Relaxed structures from a DFT study of Cl at the Σ9 (114)[1-10] symmetric tilt grain boundary in fcc Ir

They can include metastable forms and reference structures, such as a clean host or a free molecule. Learned potentials proposed many of the starting structures, and made any amorphous part.

A slab (1 Cl and 200 Ir atoms), relaxed in r2SCAN with the first 36 atoms held:
201
Lattice="10.8752 0 0 5.4376 11.5349 0 0 0 35.73" pbc="T T F"
Ir 2.04 4.224 15.573
Ir 4.759 4.224 15.573
Ir 7.477 4.224 15.573
Ir 10.196 4.224 15.573
Ir 6.118 8.422 16.151
Ir 8.837 8.422 16.151
Ir 11.555 8.422 16.151
Ir 14.274 8.422 16.151
Ir 2.04 1.862 16.715
Ir 4.759 1.862 16.715
Ir 7.477 1.862 16.715
Ir 10.196 1.862 16.715
Ir 4.759 6.303 17.214
Ir 7.477 6.303 17.214
Ir 10.196 6.303 17.214
Ir 12.915 6.303 17.214
Ir 4.759 9.906 17.844
Ir 7.477 9.906 17.844
Ir 10.196 9.906 17.844
Ir 12.915 9.906 17.844
Ir 3.399 4.138 17.882
Ir 6.118 4.138 17.882
Ir 8.837 4.138 17.882
Ir 11.555 4.138 17.882
Ir 0.68 0.536 18.513
Ir 3.399 0.536 18.513
Ir 6.118 0.536 18.513
Ir 8.837 0.536 18.513
Ir 6.118 7.629 19.012
Ir 8.837 7.629 19.012
Ir 11.555 7.629 19.012
Ir 14.274 7.629 19.012
Ir 2.04 2.655 19.575
Ir 4.759 2.655 19.575
Ir 7.477 2.655 19.575
Ir 10.196 2.655 19.575
Cl 2.04 2.164 4.507
Ir 3.414 1.84 6.446
Ir 11.542 1.842 6.445
Ir 6.141 1.842 6.491
Ir 8.815 1.842 6.491
Ir 7.479 11.008 7.033
Ir 10.199 11.046 7.02
Ir 12.916 11.034 7.019
Ir 15.634 11.045 7.02
Ir 4.758 4.02 7.614
Ir 7.478 4.014 7.611
Ir 10.199 4.019 7.614
Ir 2.041 4.058 7.635
Ir 6.119 8.864 8
Ir 8.837 8.864 8
Ir 11.554 8.868 7.993
Ir 14.277 8.868 7.993
Ir 2.04 1.545 8.64
Ir 4.737 1.556 8.633
Ir 10.218 1.556 8.633
Ir 7.477 1.546 8.655
Ir 3.403 6.069 8.777
Ir 6.118 6.054 8.779
Ir 8.84 6.054 8.779
Ir 11.555 6.069 8.778
Ir 7.478 10.55 9.529
Ir 10.202 10.557 9.524
Ir 12.916 10.559 9.523
Ir 15.63 10.558 9.524
Ir 3.396 3.5 9.856
Ir 6.116 3.495 9.858
Ir 8.838 3.495 9.858
Ir 11.559 3.5 9.857
Ir 4.758 7.96 10.167
Ir 7.477 7.954 10.161
Ir 10.195 7.96 10.166
Ir 12.915 7.962 10.167
Ir 0.678 0.909 10.864
Ir 3.402 0.909 10.863
Ir 6.129 0.894 10.89
Ir 8.827 0.894 10.89
Ir 4.757 5.461 11.092
Ir 7.477 5.458 11.092
Ir 10.197 5.46 11.093
Ir 12.915 5.464 11.097
Ir 6.12 9.919 11.725
Ir 8.836 9.919 11.725
Ir 11.553 9.91 11.723
Ir 14.277 9.91 11.724
Ir 2.04 2.856 12.108
Ir 4.76 2.854 12.107
Ir 7.478 2.86 12.105
Ir 10.196 2.854 12.107
Ir 6.119 7.389 12.467
Ir 8.837 7.389 12.466
Ir 11.555 7.387 12.47
Ir 14.275 7.387 12.47
Ir 2.04 0.292 13.159
Ir 4.753 0.29 13.164
Ir 7.478 0.288 13.171
Ir 10.203 0.29 13.165
Ir 3.4 4.799 13.34
Ir 6.117 4.8 13.339
Ir 8.837 4.8 13.339
Ir 11.554 4.799 13.34
Ir 4.758 9.323 14.006
Ir 7.478 9.325 14.006
Ir 10.197 9.324 14.006
Ir 12.915 9.322 14.007
Ir 3.398 2.228 14.401
Ir 6.117 2.228 14.401
Ir 8.838 2.228 14.401
Ir 11.557 2.228 14.401
Ir 4.759 6.699 14.641
Ir 7.477 6.699 14.641
Ir 10.195 6.699 14.641
Ir 12.915 6.699 14.641
Ir 6.115 11.209 15.567
Ir 8.838 11.209 15.566
Ir 11.556 11.213 15.555
Ir 14.272 11.213 15.555
Ir 4.758 5.439 20.161
Ir 7.477 5.441 20.161
Ir 10.195 5.439 20.161
Ir 12.914 5.44 20.161
Ir 6.117 9.987 20.154
Ir 8.836 9.987 20.154
Ir 11.555 9.987 20.154
Ir 14.274 9.987 20.154
Ir 0.68 0.93 21.085
Ir 3.399 0.93 21.085
Ir 6.118 0.93 21.085
Ir 8.837 0.93 21.085
Ir 4.759 7.993 21.326
Ir 7.478 7.993 21.326
Ir 10.197 7.993 21.326
Ir 12.915 7.993 21.326
Ir 3.4 3.555 21.722
Ir 6.118 3.555 21.722
Ir 8.837 3.555 21.722
Ir 11.556 3.555 21.722
Ir 7.477 10.566 22.386
Ir 10.196 10.567 22.387
Ir 12.915 10.567 22.387
Ir 15.634 10.567 22.387
Ir 3.4 6.055 22.56
Ir 6.119 6.055 22.56
Ir 8.838 6.055 22.56
Ir 11.556 6.055 22.56
Ir 2.04 1.621 23.258
Ir 4.759 1.621 23.258
Ir 7.478 1.621 23.258
Ir 10.197 1.621 23.258
Ir 6.119 8.621 23.618
Ir 8.838 8.621 23.618
Ir 11.556 8.621 23.618
Ir 14.275 8.621 23.618
Ir 2.04 4.145 24.004
Ir 4.759 4.146 24.004
Ir 7.478 4.146 24.004
Ir 10.197 4.146 24.004
Ir 6.118 11.228 24.632
Ir 8.837 11.228 24.632
Ir 11.556 11.228 24.632
Ir 14.275 11.228 24.632
Ir 4.76 6.668 24.853
Ir 7.478 6.668 24.853
Ir 10.197 6.668 24.853
Ir 12.916 6.668 24.853
Ir 3.399 2.189 25.564
Ir 6.118 2.189 25.564
Ir 8.837 2.189 25.564
Ir 11.556 2.189 25.564
Ir 4.759 9.273 25.868
Ir 7.478 9.273 25.868
Ir 10.197 9.273 25.868
Ir 12.916 9.273 25.868
Ir 3.401 4.787 26.21
Ir 6.12 4.787 26.21
Ir 8.838 4.787 26.21
Ir 11.557 4.787 26.21
Ir 2.042 0.29 26.946
Ir 4.761 0.291 26.947
Ir 7.479 0.291 26.947
Ir 10.198 0.291 26.947
Ir 6.119 7.313 27.065
Ir 8.838 7.313 27.065
Ir 11.556 7.313 27.065
Ir 14.275 7.313 27.065
Ir 2.041 3.093 27.73
Ir 4.76 3.093 27.73
Ir 7.479 3.093 27.73
Ir 10.197 3.093 27.73
Ir 6.12 9.777 28.119
Ir 8.838 9.777 28.119
Ir 11.557 9.777 28.119
Ir 14.276 9.777 28.119
Ir 3.401 5.278 28.711
Ir 6.12 5.278 28.711
Ir 8.839 5.278 28.711
Ir 11.558 5.278 28.711
Ir 4.76 7.608 29.228
Ir 7.479 7.608 29.228
Ir 10.198 7.608 29.228
Ir 12.917 7.608 29.228

A slab (1 Cl and 200 Ir atoms), relaxed in r2SCAN with the first 36 atoms held:
201
Lattice="10.8752 0 0 5.4376 11.5349 0 0 0 35.73" pbc="T T F"
Ir 2.04 4.224 15.573
Ir 4.759 4.224 15.573
Ir 7.477 4.224 15.573
Ir 10.196 4.224 15.573
Ir 6.118 8.422 16.151
Ir 8.837 8.422 16.151
Ir 11.555 8.422 16.151
Ir 14.274 8.422 16.151
Ir 2.04 1.862 16.715
Ir 4.759 1.862 16.715
Ir 7.477 1.862 16.715
Ir 10.196 1.862 16.715
Ir 4.759 6.303 17.214
Ir 7.477 6.303 17.214
Ir 10.196 6.303 17.214
Ir 12.915 6.303 17.214
Ir 4.759 9.906 17.844
Ir 7.477 9.906 17.844
Ir 10.196 9.906 17.844
Ir 12.915 9.906 17.844
Ir 3.399 4.138 17.882
Ir 6.118 4.138 17.882
Ir 8.837 4.138 17.882
Ir 11.555 4.138 17.882
Ir 0.68 0.536 18.513
Ir 3.399 0.536 18.513
Ir 6.118 0.536 18.513
Ir 8.837 0.536 18.513
Ir 6.118 7.629 19.012
Ir 8.837 7.629 19.012
Ir 11.555 7.629 19.012
Ir 14.274 7.629 19.012
Ir 2.04 2.655 19.575
Ir 4.759 2.655 19.575
Ir 7.477 2.655 19.575
Ir 10.196 2.655 19.575
Cl 11.556 4.131 5.589
Ir 11.557 1.73 6.426
Ir 3.438 1.77 6.487
Ir 6.119 1.837 6.502
Ir 8.8 1.771 6.487
Ir 7.476 11.042 7.009
Ir 10.204 11.024 7.02
Ir 12.912 11.023 7.02
Ir 15.639 11.042 7.009
Ir 4.782 4.013 7.608
Ir 7.457 4.012 7.607
Ir 2.099 4.053 7.588
Ir 10.14 4.054 7.589
Ir 6.119 8.854 8.003
Ir 8.842 8.855 8.002
Ir 11.557 8.851 8.003
Ir 14.272 8.856 8.002
Ir 2.036 1.546 8.649
Ir 10.201 1.547 8.649
Ir 4.757 1.546 8.664
Ir 7.48 1.546 8.664
Ir 3.409 6.072 8.787
Ir 6.121 6.064 8.79
Ir 8.831 6.073 8.787
Ir 11.558 6.098 8.809
Ir 7.479 10.552 9.515
Ir 10.198 10.558 9.521
Ir 12.916 10.558 9.521
Ir 15.635 10.552 9.515
Ir 3.378 3.521 9.819
Ir 8.859 3.521 9.82
Ir 11.556 3.506 9.848
Ir 6.118 3.5 9.866
Ir 4.758 7.961 10.162
Ir 7.478 7.961 10.163
Ir 10.194 7.967 10.178
Ir 12.917 7.967 10.178
Ir 0.681 0.903 10.871
Ir 3.398 0.908 10.869
Ir 6.119 0.902 10.88
Ir 8.84 0.908 10.869
Ir 4.758 5.455 11.095
Ir 7.478 5.455 11.095
Ir 10.197 5.462 11.095
Ir 12.915 5.462 11.094
Ir 6.119 9.919 11.724
Ir 8.836 9.919 11.724
Ir 11.556 9.916 11.725
Ir 14.276 9.919 11.724
Ir 2.044 2.861 12.099
Ir 4.767 2.851 12.119
Ir 7.47 2.85 12.119
Ir 10.194 2.861 12.098
Ir 6.118 7.391 12.471
Ir 8.836 7.392 12.472
Ir 11.556 7.389 12.473
Ir 14.276 7.392 12.472
Ir 2.038 0.293 13.165
Ir 4.756 0.291 13.166
Ir 7.482 0.29 13.166
Ir 10.2 0.293 13.165
Ir 3.399 4.8 13.337
Ir 6.118 4.803 13.336
Ir 8.837 4.799 13.337
Ir 11.556 4.801 13.339
Ir 4.76 9.324 14.004
Ir 7.477 9.324 14.004
Ir 10.197 9.324 14.007
Ir 12.915 9.324 14.007
Ir 3.394 2.229 14.397
Ir 6.119 2.225 14.41
Ir 8.842 2.23 14.397
Ir 11.556 2.232 14.399
Ir 4.759 6.698 14.642
Ir 7.477 6.697 14.642
Ir 10.194 6.699 14.643
Ir 12.917 6.698 14.643
Ir 6.117 11.206 15.57
Ir 8.835 11.211 15.559
Ir 11.555 11.204 15.576
Ir 14.274 11.211 15.559
Ir 4.758 5.439 20.16
Ir 7.477 5.439 20.16
Ir 10.195 5.438 20.16
Ir 12.915 5.439 20.16
Ir 6.117 9.987 20.154
Ir 8.836 9.986 20.154
Ir 11.555 9.987 20.154
Ir 14.274 9.986 20.154
Ir 0.68 0.93 21.085
Ir 3.399 0.93 21.085
Ir 6.118 0.93 21.085
Ir 8.837 0.93 21.085
Ir 4.759 7.993 21.326
Ir 7.478 7.993 21.326
Ir 10.197 7.992 21.326
Ir 12.915 7.992 21.326
Ir 3.4 3.554 21.722
Ir 6.119 3.554 21.722
Ir 8.837 3.554 21.722
Ir 11.556 3.554 21.722
Ir 7.477 10.567 22.387
Ir 10.196 10.567 22.387
Ir 12.915 10.566 22.387
Ir 15.634 10.566 22.387
Ir 3.4 6.055 22.559
Ir 6.119 6.055 22.559
Ir 8.838 6.055 22.559
Ir 11.556 6.055 22.559
Ir 2.04 1.621 23.258
Ir 4.759 1.621 23.258
Ir 7.478 1.621 23.258
Ir 10.197 1.621 23.258
Ir 6.119 8.621 23.618
Ir 8.837 8.621 23.618
Ir 11.556 8.621 23.618
Ir 14.275 8.621 23.618
Ir 2.04 4.145 24.004
Ir 4.759 4.145 24.004
Ir 7.478 4.145 24.004
Ir 10.197 4.145 24.004
Ir 6.118 11.227 24.632
Ir 8.837 11.227 24.632
Ir 11.556 11.227 24.632
Ir 14.274 11.227 24.632
Ir 4.76 6.668 24.853
Ir 7.478 6.668 24.853
Ir 10.197 6.668 24.852
Ir 12.916 6.668 24.852
Ir 3.399 2.189 25.564
Ir 6.118 2.189 25.564
Ir 8.837 2.189 25.564
Ir 11.556 2.189 25.564
Ir 4.759 9.273 25.868
Ir 7.478 9.273 25.868
Ir 10.197 9.273 25.868
Ir 12.916 9.273 25.868
Ir 3.401 4.786 26.21
Ir 6.119 4.786 26.21
Ir 8.838 4.786 26.21
Ir 11.557 4.786 26.21
Ir 2.042 0.29 26.946
Ir 4.761 0.29 26.946
Ir 7.479 0.29 26.946
Ir 10.198 0.29 26.946
Ir 6.119 7.313 27.064
Ir 8.838 7.313 27.064
Ir 11.556 7.313 27.064
Ir 14.275 7.313 27.064
Ir 2.041 3.093 27.729
Ir 4.76 3.093 27.729
Ir 7.479 3.093 27.729
Ir 10.197 3.092 27.729
Ir 6.12 9.776 28.119
Ir 8.838 9.776 28.119
Ir 11.557 9.776 28.119
Ir 14.276 9.776 28.119
Ir 3.401 5.277 28.711
Ir 6.12 5.277 28.711
Ir 8.839 5.277 28.711
Ir 11.558 5.277 28.711
Ir 4.76 7.608 29.227
Ir 7.479 7.608 29.227
Ir 10.198 7.608 29.227
Ir 12.916 7.608 29.227

A slab (1 Cl and 200 Ir atoms), relaxed in r2SCAN with the first 36 atoms held:
201
Lattice="10.8752 0 0 5.4376 11.5349 0 0 0 35.73" pbc="T T F"
Ir 2.04 4.224 15.573
Ir 4.759 4.224 15.573
Ir 7.477 4.224 15.573
Ir 10.196 4.224 15.573
Ir 6.118 8.422 16.151
Ir 8.837 8.422 16.151
Ir 11.555 8.422 16.151
Ir 14.274 8.422 16.151
Ir 2.04 1.862 16.715
Ir 4.759 1.862 16.715
Ir 7.477 1.862 16.715
Ir 10.196 1.862 16.715
Ir 4.759 6.303 17.214
Ir 7.477 6.303 17.214
Ir 10.196 6.303 17.214
Ir 12.915 6.303 17.214
Ir 4.759 9.906 17.844
Ir 7.477 9.906 17.844
Ir 10.196 9.906 17.844
Ir 12.915 9.906 17.844
Ir 3.399 4.138 17.882
Ir 6.118 4.138 17.882
Ir 8.837 4.138 17.882
Ir 11.555 4.138 17.882
Ir 0.68 0.536 18.513
Ir 3.399 0.536 18.513
Ir 6.118 0.536 18.513
Ir 8.837 0.536 18.513
Ir 6.118 7.629 19.012
Ir 8.837 7.629 19.012
Ir 11.555 7.629 19.012
Ir 14.274 7.629 19.012
Ir 2.04 2.655 19.575
Ir 4.759 2.655 19.575
Ir 7.477 2.655 19.575
Ir 10.196 2.655 19.575
Cl 12.916 8.18 6.111
Ir 3.398 1.865 6.499
Ir 6.114 1.857 6.5
Ir 8.844 1.856 6.5
Ir 11.559 1.866 6.499
Ir 7.48 11.065 7.011
Ir 10.179 11.081 7.001
Ir 12.917 11.12 7.011
Ir 15.656 11.081 7
Ir 2.042 4.014 7.615
Ir 4.759 4.019 7.612
Ir 7.479 4.025 7.611
Ir 10.199 4.019 7.612
Ir 11.499 8.82 7.955
Ir 14.334 8.822 7.955
Ir 6.138 8.871 7.995
Ir 8.82 8.871 7.995
Ir 2.041 1.55 8.667
Ir 4.758 1.549 8.67
Ir 10.199 1.549 8.67
Ir 7.478 1.556 8.663
Ir 3.406 6.046 8.804
Ir 11.554 6.045 8.804
Ir 6.123 6.058 8.785
Ir 8.836 6.059 8.786
Ir 10.217 10.547 9.498
Ir 15.617 10.547 9.498
Ir 7.479 10.561 9.514
Ir 12.916 10.554 9.512
Ir 3.402 3.509 9.862
Ir 6.12 3.513 9.858
Ir 8.836 3.513 9.858
Ir 11.555 3.509 9.862
Ir 4.752 7.966 10.153
Ir 7.478 7.964 10.167
Ir 10.203 7.966 10.154
Ir 12.915 7.96 10.17
Ir 0.685 0.908 10.876
Ir 3.397 0.908 10.876
Ir 6.119 0.895 10.871
Ir 8.838 0.895 10.871
Ir 4.762 5.466 11.103
Ir 7.477 5.464 11.1
Ir 10.193 5.466 11.103
Ir 12.915 5.459 11.103
Ir 6.116 9.916 11.714
Ir 8.84 9.916 11.714
Ir 11.558 9.913 11.719
Ir 14.274 9.914 11.719
Ir 2.041 2.857 12.112
Ir 4.765 2.852 12.109
Ir 7.478 2.853 12.107
Ir 10.191 2.853 12.109
Ir 6.118 7.394 12.468
Ir 8.838 7.394 12.468
Ir 11.556 7.391 12.468
Ir 14.275 7.392 12.468
Ir 2.041 0.288 13.167
Ir 4.758 0.291 13.165
Ir 7.478 0.289 13.165
Ir 10.199 0.291 13.165
Ir 3.399 4.798 13.341
Ir 6.118 4.801 13.339
Ir 8.837 4.801 13.339
Ir 11.556 4.798 13.341
Ir 4.758 9.325 14.003
Ir 7.478 9.321 13.996
Ir 10.197 9.325 14.003
Ir 12.915 9.325 14.007
Ir 3.4 2.228 14.402
Ir 6.12 2.227 14.402
Ir 8.836 2.227 14.402
Ir 11.556 2.228 14.401
Ir 4.759 6.699 14.642
Ir 7.478 6.699 14.641
Ir 10.196 6.699 14.642
Ir 12.915 6.701 14.64
Ir 6.117 11.207 15.566
Ir 8.836 11.207 15.566
Ir 11.555 11.208 15.567
Ir 14.274 11.208 15.567
Ir 4.758 5.439 20.162
Ir 7.477 5.438 20.159
Ir 10.195 5.439 20.162
Ir 12.914 5.438 20.16
Ir 6.118 9.986 20.154
Ir 8.836 9.986 20.154
Ir 11.555 9.986 20.154
Ir 14.274 9.987 20.154
Ir 0.68 0.93 21.085
Ir 3.399 0.93 21.085
Ir 6.118 0.93 21.085
Ir 8.837 0.93 21.085
Ir 4.759 7.993 21.326
Ir 7.478 7.992 21.327
Ir 10.196 7.993 21.326
Ir 12.915 7.992 21.326
Ir 3.4 3.554 21.722
Ir 6.118 3.554 21.722
Ir 8.837 3.554 21.722
Ir 11.556 3.554 21.722
Ir 7.477 10.566 22.387
Ir 10.196 10.566 22.387
Ir 12.915 10.566 22.387
Ir 15.634 10.566 22.387
Ir 3.4 6.055 22.56
Ir 6.119 6.055 22.56
Ir 8.837 6.055 22.56
Ir 11.556 6.055 22.56
Ir 2.04 1.621 23.258
Ir 4.759 1.621 23.258
Ir 7.478 1.621 23.258
Ir 10.197 1.621 23.258
Ir 6.118 8.621 23.618
Ir 8.837 8.621 23.618
Ir 11.556 8.621 23.618
Ir 14.275 8.621 23.618
Ir 2.04 4.145 24.004
Ir 4.759 4.145 24.004
Ir 7.478 4.145 24.004
Ir 10.197 4.145 24.004
Ir 6.118 11.227 24.632
Ir 8.837 11.227 24.632
Ir 11.555 11.227 24.632
Ir 14.274 11.227 24.632
Ir 4.759 6.668 24.853
Ir 7.478 6.668 24.853
Ir 10.197 6.668 24.853
Ir 12.916 6.668 24.853
Ir 3.399 2.189 25.564
Ir 6.118 2.189 25.564
Ir 8.837 2.188 25.564
Ir 11.556 2.189 25.564
Ir 4.759 9.273 25.868
Ir 7.478 9.273 25.868
Ir 10.197 9.273 25.868
Ir 12.916 9.273 25.868
Ir 3.401 4.786 26.21
Ir 6.119 4.786 26.21
Ir 8.838 4.786 26.21
Ir 11.557 4.786 26.21
Ir 2.042 0.29 26.946
Ir 4.761 0.29 26.946
Ir 7.479 0.29 26.946
Ir 10.198 0.29 26.947
Ir 6.119 7.313 27.065
Ir 8.837 7.313 27.065
Ir 11.556 7.313 27.065
Ir 14.275 7.313 27.065
Ir 2.041 3.092 27.73
Ir 4.76 3.092 27.73
Ir 7.479 3.092 27.73
Ir 10.197 3.092 27.73
Ir 6.119 9.776 28.119
Ir 8.838 9.776 28.119
Ir 11.557 9.776 28.119
Ir 14.276 9.776 28.119
Ir 3.401 5.277 28.711
Ir 6.12 5.277 28.711
Ir 8.839 5.277 28.711
Ir 11.558 5.277 28.711
Ir 4.76 7.607 29.228
Ir 7.479 7.607 29.228
Ir 10.198 7.607 29.228
Ir 12.916 7.607 29.228

A slab (1 Cl and 199 Ir atoms), relaxed in r2SCAN with the first 36 atoms held:
200
Lattice="10.8752 0 0 5.4376 11.5349 0 0 0 35.73" pbc="T T F"
Ir 2.04 4.224 15.573
Ir 4.759 4.224 15.573
Ir 7.477 4.224 15.573
Ir 10.196 4.224 15.573
Ir 6.118 8.422 16.151
Ir 8.837 8.422 16.151
Ir 11.555 8.422 16.151
Ir 14.274 8.422 16.151
Ir 2.04 1.862 16.715
Ir 4.759 1.862 16.715
Ir 7.477 1.862 16.715
Ir 10.196 1.862 16.715
Ir 4.759 6.303 17.214
Ir 7.477 6.303 17.214
Ir 10.196 6.303 17.214
Ir 12.915 6.303 17.214
Ir 4.759 9.906 17.844
Ir 7.477 9.906 17.844
Ir 10.196 9.906 17.844
Ir 12.915 9.906 17.844
Ir 3.399 4.138 17.882
Ir 6.118 4.138 17.882
Ir 8.837 4.138 17.882
Ir 11.555 4.138 17.882
Ir 0.68 0.536 18.513
Ir 3.399 0.536 18.513
Ir 6.118 0.536 18.513
Ir 8.837 0.536 18.513
Ir 6.118 7.629 19.012
Ir 8.837 7.629 19.012
Ir 11.555 7.629 19.012
Ir 14.274 7.629 19.012
Ir 2.04 2.655 19.575
Ir 4.759 2.655 19.575
Ir 7.477 2.655 19.575
Ir 10.196 2.655 19.575
Cl 2.041 2.162 4.507
Ir 3.415 1.843 6.446
Ir 11.543 1.844 6.446
Ir 6.142 1.844 6.491
Ir 8.816 1.844 6.491
Ir 7.48 11.009 7.033
Ir 10.2 11.047 7.021
Ir 12.917 11.035 7.019
Ir 15.634 11.047 7.021
Ir 4.758 4.021 7.614
Ir 7.479 4.016 7.611
Ir 10.2 4.021 7.614
Ir 2.041 4.059 7.635
Ir 6.119 8.866 8
Ir 8.838 8.865 8
Ir 11.555 8.869 7.993
Ir 14.278 8.869 7.993
Ir 2.04 1.546 8.639
Ir 4.738 1.557 8.633
Ir 10.218 1.558 8.633
Ir 7.478 1.548 8.655
Ir 3.403 6.07 8.777
Ir 6.119 6.055 8.779
Ir 8.84 6.055 8.779
Ir 11.555 6.07 8.778
Ir 7.479 10.551 9.529
Ir 10.203 10.559 9.524
Ir 12.916 10.56 9.523
Ir 15.63 10.559 9.524
Ir 3.397 3.501 9.857
Ir 6.117 3.497 9.858
Ir 8.839 3.497 9.858
Ir 11.559 3.501 9.857
Ir 4.759 7.961 10.167
Ir 7.477 7.955 10.161
Ir 10.196 7.961 10.166
Ir 12.915 7.963 10.167
Ir 0.678 0.91 10.864
Ir 3.403 0.91 10.863
Ir 6.129 0.896 10.89
Ir 8.828 0.896 10.89
Ir 4.757 5.462 11.093
Ir 7.477 5.459 11.092
Ir 10.198 5.462 11.093
Ir 12.915 5.465 11.097
Ir 6.12 9.92 11.725
Ir 8.836 9.92 11.725
Ir 11.554 9.911 11.723
Ir 14.278 9.911 11.723
Ir 2.04 2.857 12.108
Ir 4.76 2.855 12.107
Ir 7.478 2.86 12.105
Ir 10.196 2.855 12.107
Ir 6.119 7.39 12.467
Ir 8.837 7.39 12.467
Ir 11.556 7.388 12.47
Ir 14.275 7.388 12.47
Ir 2.041 0.293 13.158
Ir 4.753 0.29 13.164
Ir 7.478 0.289 13.171
Ir 10.203 0.29 13.164
Ir 3.4 4.799 13.34
Ir 6.117 4.801 13.339
Ir 8.837 4.801 13.339
Ir 11.554 4.799 13.34
Ir 4.759 9.324 14.006
Ir 7.478 9.325 14.005
Ir 10.197 9.324 14.006
Ir 12.916 9.322 14.007
Ir 3.398 2.228 14.401
Ir 6.117 2.229 14.401
Ir 8.838 2.229 14.401
Ir 11.557 2.228 14.401
Ir 4.759 6.699 14.642
Ir 7.478 6.7 14.641
Ir 10.196 6.7 14.642
Ir 12.915 6.699 14.641
Ir 6.115 11.21 15.566
Ir 8.838 11.21 15.566
Ir 11.556 11.214 15.554
Ir 14.273 11.214 15.556
Ir 4.758 5.44 20.15
Ir 7.477 5.44 20.163
Ir 10.195 5.44 20.15
Ir 12.914 5.434 20.155
Ir 6.118 9.987 20.152
Ir 8.835 9.987 20.152
Ir 11.55 9.988 20.159
Ir 14.279 9.988 20.159
Ir 0.684 0.929 21.087
Ir 3.396 0.929 21.087
Ir 6.116 0.933 21.084
Ir 8.839 0.932 21.083
Ir 4.76 7.987 21.324
Ir 7.477 7.994 21.331
Ir 10.194 7.987 21.324
Ir 12.915 7.994 21.326
Ir 3.399 3.55 21.725
Ir 6.12 3.558 21.714
Ir 8.835 3.557 21.714
Ir 11.555 3.55 21.725
Ir 7.477 10.564 22.388
Ir 10.196 10.565 22.378
Ir 12.915 10.571 22.388
Ir 15.633 10.565 22.377
Ir 6.113 6.048 22.559
Ir 8.842 6.048 22.559
Ir 3.398 6.055 22.554
Ir 11.558 6.055 22.554
Ir 2.04 1.613 23.284
Ir 4.757 1.623 23.254
Ir 7.478 1.623 23.257
Ir 10.198 1.624 23.255
Ir 6.123 8.627 23.616
Ir 8.833 8.627 23.616
Ir 11.552 8.628 23.618
Ir 14.278 8.629 23.617
Ir 2.04 4.148 24
Ir 4.757 4.141 24.002
Ir 7.477 4.15 23.999
Ir 10.198 4.142 24.001
Ir 11.552 11.227 24.616
Ir 14.279 11.227 24.616
Ir 6.138 11.235 24.654
Ir 8.817 11.235 24.654
Ir 4.76 6.674 24.843
Ir 7.478 6.669 24.845
Ir 10.197 6.674 24.843
Ir 12.916 6.675 24.844
Ir 3.382 2.157 25.586
Ir 6.111 2.182 25.558
Ir 8.842 2.183 25.558
Ir 11.573 2.157 25.586
Ir 4.78 9.291 25.872
Ir 7.478 9.301 25.883
Ir 10.175 9.291 25.873
Ir 12.916 9.275 25.862
Ir 3.403 4.797 26.199
Ir 6.119 4.788 26.199
Ir 8.838 4.788 26.199
Ir 11.554 4.797 26.199
Ir 4.775 0.269 26.909
Ir 7.479 0.282 26.947
Ir 10.184 0.27 26.91
Ir 6.119 7.296 27.053
Ir 8.836 7.296 27.053
Ir 11.556 7.32 27.054
Ir 14.275 7.32 27.054
Ir 4.734 3.086 27.707
Ir 7.478 3.089 27.718
Ir 10.222 3.085 27.706
Ir 2.04 3.179 27.72
Ir 6.13 9.711 28.128
Ir 8.826 9.713 28.127
Ir 11.553 9.771 28.12
Ir 14.28 9.772 28.12
Ir 3.415 5.303 28.708
Ir 6.122 5.257 28.702
Ir 8.837 5.257 28.701
Ir 11.543 5.304 28.709
Ir 4.76 7.645 29.215
Ir 7.478 7.565 29.23
Ir 10.197 7.646 29.214
Ir 12.916 7.59 29.228
